Relaxed point defects in MgZnSn2As4 (I-4)

Each is one defect in a periodic cell, named by the atoms that it adds and removes. Nearby atoms may have rearranged, and its site needn't be the most stable one. Unless it was free, the lattice is the bulk crystal's, which may come from another functional.

Ag in place of one Zn atom (AgAs24Mg6Sn12Zn5, charge +1, atomic moments summing to 1.2 μB), relaxed in r2SCAN+rVV10:
48
Lattice="2.9711 -8.9134 -5.9239 2.9711 8.9134 -5.9239 8.9134 -2.9711 5.9239" pbc="T T T"
Zn 5.937 -2.994 -8.901
Sn 8.925 -0.044 -8.859
Ag 5.925 2.954 -8.906
As 7.354 -1.591 -7.454
As 4.447 1.475 -7.462
As 4.53 -4.41 -7.448
Sn 5.958 -5.957 -5.905
Mg 3.023 -2.965 -5.928
Mg 8.906 -2.984 -5.925
Sn 5.942 -0.015 -5.919
Sn 11.868 -0.008 -5.904
As 4.427 -7.465 -4.431
As 7.513 -4.516 -4.386
As 13.431 -4.533 -4.393
As 10.316 -1.456 -4.395
As 4.393 -1.434 -4.373
As 7.504 1.44 -4.422
As 4.392 4.508 -4.419
Zn 8.885 -5.981 -2.963
Zn 2.991 0.025 -2.966
Zn 8.948 0.026 -2.994
Sn 5.951 2.978 -2.973
Sn 11.829 -3.049 -2.95
Sn 6.004 -2.934 -2.941
Zn 8.897 5.952 -2.946
As 4.424 -4.456 -1.552
As 10.331 -10.462 -1.527
As 7.462 -7.367 -1.519
As 10.288 -4.594 -1.497
As 1.557 -1.378 -1.528
As 7.544 -1.366 -1.531
As 4.423 1.415 -1.533
As 10.341 1.431 -1.538
As 7.485 4.531 -1.525
Mg 5.929 -5.927 -0.02
Sn 8.917 -2.962 0.011
Sn 2.981 -2.943 0.01
Mg 5.958 0.005 -0.012
Mg 11.883 0.018 -0.022
Sn 8.896 2.962 0.01
Mg 11.84 5.927 -0.006
As 10.415 -7.403 1.499
As 7.319 -4.37 1.511
As 4.557 -1.53 1.521
As 10.492 -1.535 1.517
As 7.35 1.526 1.535
Sn 8.882 -5.882 2.98
Sn 8.917 -0.008 2.963

Ag in place of one Zn atom (AgAs64Mg16Sn32Zn15, charge -1), relaxed in r2SCAN+rVV10:
128
Lattice="0 -11.8845 -11.8478 -11.8845 0 -11.8478 11.8845 0 -11.8478" pbc="T T T"
As -1.495 -10.371 -31.1
Mg 2.972 -8.921 -29.612
As -4.371 -10.455 -28.099
As 1.55 -10.477 -28.107
As -1.549 -7.357 -28.104
Sn -5.933 -8.921 -26.668
Sn 0.001 -8.918 -26.676
Zn -2.965 -5.944 -26.656
Zn -8.91 -11.88 -26.64
Zn 8.913 -11.879 -26.649
As -7.457 -10.47 -25.231
As -1.532 -10.476 -25.226
As 4.406 -10.479 -25.224
As -4.408 -7.351 -25.223
As 1.532 -7.356 -25.227
As -1.535 -4.527 -25.222
Mg 5.946 -11.878 -23.686
Sn -8.905 -8.944 -23.695
Sn -2.972 -8.917 -23.705
Sn 2.973 -8.913 -23.704
Mg -5.952 -5.955 -23.685
Mg -0.002 -5.944 -23.695
As -10.442 -10.388 -22.21
As -4.536 -10.34 -22.169
As 1.411 -10.34 -22.169
As 7.355 -10.344 -22.164
As -7.361 -7.489 -22.164
As -1.411 -7.489 -22.171
As 4.536 -7.489 -22.171
As -4.539 -4.403 -22.173
As 1.406 -4.396 -22.177
As -1.421 -1.544 -22.16
Zn -5.95 -8.914 -20.726
Zn 0 -8.914 -20.727
Zn 5.947 -8.916 -20.726
Ag 11.873 -8.923 -20.732
Sn -8.901 -5.939 -20.7
Sn -2.975 -5.944 -20.734
Sn 2.971 -5.939 -20.744
Zn 0.004 -2.965 -20.729
Zn 5.942 -2.971 -20.716
Sn -2.99 -0.015 -20.703
As -7.388 -10.335 -19.307
As -1.439 -10.327 -19.296
As 4.505 -10.323 -19.29
As -10.401 -7.472 -19.259
As -4.506 -7.505 -19.292
As 1.439 -7.501 -19.297
As 7.386 -7.495 -19.309
As -7.363 -4.365 -19.29
As -1.439 -4.38 -19.298
As 4.498 -4.381 -19.291
As -4.528 -1.586 -19.29
As 1.438 -1.552 -19.303
Sn -5.946 -11.883 -17.784
Mg -2.973 -8.916 -17.76
Mg 2.97 -8.911 -17.759
Mg 8.911 -8.906 -17.766
Sn -11.849 -5.933 -17.777
Sn -5.948 -5.941 -17.772
Sn -0.003 -5.942 -17.774
Sn 5.945 -5.948 -17.785
Mg -8.909 -2.968 -17.759
Mg -2.978 -2.976 -17.76
Mg 2.958 -2.965 -17.771
Sn -5.937 -0.004 -17.772
Sn -0.034 -0.018 -17.778
As 7.506 -4.519 -16.251
As -4.388 -10.462 -16.247
As 1.561 -10.459 -16.24
As -7.513 -7.373 -16.25
As -1.564 -7.368 -16.24
As 4.386 -7.368 -16.245
As -10.322 -4.495 -16.229
As -4.38 -4.524 -16.24
As 1.564 -4.52 -16.244
As -1.562 -1.453 -16.227
As -7.506 -1.42 -16.239
As 4.378 -1.428 -16.249
Sn -5.953 -8.91 -14.82
Sn -0.003 -8.914 -14.8
Zn 2.969 -5.951 -14.8
Zn -8.913 -5.938 -14.807
Zn -2.977 -5.947 -14.792
Sn -11.878 -2.963 -14.805
Sn -5.943 -2.971 -14.811
Sn -0.006 -2.985 -14.803
Sn 5.942 -2.974 -14.817
Zn -2.972 -0.006 -14.809
Zn 2.964 -0.002 -14.807
As -1.549 -10.463 -13.363
As -4.433 -7.358 -13.383
As 1.543 -7.364 -13.361
As -7.478 -4.53 -13.372
As -1.53 -4.543 -13.363
As 4.409 -4.534 -13.372
As -10.358 -1.401 -13.364
As -4.408 -1.41 -13.372
As 1.534 -1.42 -13.371
As 7.474 -1.413 -13.372
Sn -8.91 -2.963 -11.853
Sn -2.977 -2.978 -11.852
Sn -2.987 -8.886 -11.848
Mg -5.942 -5.934 -11.841
Mg 0.004 -5.943 -11.837
Sn 2.967 -2.978 -11.844
Sn 8.914 -2.971 -11.846
Mg -5.947 -0.006 -11.841
Mg 0.002 -0.002 -11.845
Mg 11.873 -0.002 -11.84
As -1.448 -7.444 -10.363
As -4.557 -4.374 -10.32
As 1.418 -4.406 -10.308
As -7.33 -1.569 -10.321
As -1.406 -1.55 -10.328
As 4.536 -1.545 -10.326
Sn -2.978 -5.932 -8.926
Zn -0.004 -2.981 -8.878
Zn 5.94 -2.974 -8.884
Sn -8.909 -0.012 -8.926
Sn -2.97 -0.005 -8.896
Sn 2.975 -0.002 -8.885
As -1.438 -4.396 -7.451
As -4.498 -1.563 -7.444
As 1.438 -1.563 -7.449
Mg -2.96 -2.979 -5.922
Sn 0.002 -0.002 -5.925
As -1.564 -1.425 -4.395

Ag in place of one Zn atom (AgAs64Mg16Sn32Zn15, atomic moments summing to 0.6 μB), relaxed in r2SCAN+rVV10:
128
Lattice="0 -11.8845 -11.8478 -11.8845 0 -11.8478 11.8845 0 -11.8478" pbc="T T T"
Ag -0.017 -8.926 -32.568
As -1.504 -10.359 -31.066
Mg 2.978 -8.939 -29.592
As -4.375 -10.469 -28.092
As 1.549 -10.48 -28.086
As -1.555 -7.355 -28.084
Zn 8.907 -11.882 -26.651
Sn -5.93 -8.916 -26.667
Sn -0.002 -8.917 -26.662
Sn 5.922 -8.915 -26.669
Zn -2.973 -5.942 -26.646
Zn 2.967 -5.939 -26.64
As -7.451 -10.479 -25.236
As -1.536 -10.477 -25.215
As 4.404 -10.479 -25.215
As -4.411 -7.352 -25.214
As 1.528 -7.356 -25.214
As -1.538 -4.531 -25.214
Mg 5.943 -11.879 -23.681
Mg 11.869 -11.883 -23.69
Sn -8.902 -8.945 -23.721
Sn -2.977 -8.918 -23.696
Sn 2.97 -8.914 -23.696
Mg -5.955 -5.956 -23.681
Mg -0.007 -5.944 -23.684
Mg 5.938 -5.935 -23.678
As -10.438 -10.374 -22.199
As -4.54 -10.339 -22.16
As 1.408 -10.339 -22.163
As 7.354 -10.331 -22.163
As -7.367 -7.503 -22.165
As -1.414 -7.492 -22.165
As 4.532 -7.491 -22.163
As -4.543 -4.404 -22.163
As 1.403 -4.398 -22.167
As -1.418 -1.553 -22.163
Zn -5.955 -8.918 -20.719
Zn -0.003 -8.915 -20.722
Zn 5.944 -8.913 -20.72
Sn -8.915 -5.948 -20.73
Sn -2.977 -5.948 -20.73
Sn 2.969 -5.941 -20.735
Zn -5.95 -2.977 -20.729
Zn -0.002 -2.972 -20.722
Zn 5.939 -2.972 -20.708
As -7.392 -10.337 -19.301
As -1.441 -10.325 -19.29
As 4.502 -10.322 -19.286
As -4.51 -7.509 -19.29
As 1.435 -7.503 -19.292
As 7.381 -7.492 -19.303
As -7.383 -4.373 -19.285
As -1.444 -4.383 -19.291
As 4.496 -4.381 -19.285
As -4.516 -1.58 -19.287
As 1.435 -1.555 -19.302
As -10.401 -7.483 -19.227
Mg -2.976 -8.917 -17.756
Mg 2.966 -8.912 -17.755
Sn -11.872 -5.931 -17.77
Sn -5.948 -5.945 -17.775
Sn -0.005 -5.945 -17.772
Sn 5.943 -5.945 -17.78
Mg -8.918 -2.965 -17.753
Mg -2.976 -2.981 -17.753
Mg 2.957 -2.966 -17.766
Mg 8.916 -2.977 -17.764
Sn -0.02 -0.021 -17.769
Sn 5.932 -0.002 -17.78
Mg 8.894 -8.887 -17.744
As -4.393 -10.462 -16.243
As 1.561 -10.464 -16.236
As -7.519 -7.362 -16.243
As -1.571 -7.365 -16.237
As 4.385 -7.369 -16.242
As -10.323 -4.504 -16.224
As -4.388 -4.524 -16.235
As 1.56 -4.521 -16.241
As 7.503 -4.52 -16.243
As -7.505 -1.422 -16.234
As -1.569 -1.447 -16.22
As 4.371 -1.428 -16.242
Sn -0.005 -8.914 -14.81
Zn -2.978 -5.942 -14.79
Zn 2.97 -5.949 -14.802
Sn -5.945 -2.972 -14.804
Sn -0.002 -2.981 -14.801
Sn 5.939 -2.973 -14.815
Sn 11.882 -2.967 -14.803
Zn -8.914 -0.001 -14.79
Zn -2.975 -0.007 -14.794
Zn 2.966 -0.006 -14.795
As -1.55 -10.464 -13.366
As 1.536 -7.361 -13.364
As -4.446 -7.349 -13.389
As -7.481 -4.531 -13.363
As -1.533 -4.54 -13.359
As 4.408 -4.537 -13.369
As -10.362 -1.403 -13.361
As -4.413 -1.41 -13.361
As 1.531 -1.417 -13.361
As 7.469 -1.41 -13.368
Sn -2.998 -8.885 -11.872
Sn 8.903 -2.975 -11.851
Mg -0.002 -5.946 -11.836
Sn -8.918 -2.967 -11.847
Sn -2.976 -2.976 -11.846
Sn 2.972 -2.977 -11.848
Mg -5.95 -0.005 -11.83
Mg -0.002 -0.002 -11.835
As -1.462 -7.459 -10.35
As -4.56 -4.37 -10.315
As 1.408 -4.398 -10.31
As -7.333 -1.574 -10.316
As -1.409 -1.55 -10.317
As 4.533 -1.547 -10.315
Sn -2.986 -5.928 -8.921
Zn -0.006 -2.977 -8.871
Sn -8.907 -0.016 -8.924
Sn -2.973 -0.003 -8.887
Sn 2.971 0.001 -8.881
Sn 8.903 -0.007 -8.884
As -1.445 -4.391 -7.448
As -4.504 -1.562 -7.438
As 1.436 -1.561 -7.444
Sn -0.002 -0.001 -5.923
Sn 5.941 -0.004 -5.927
As -1.567 -1.426 -4.391
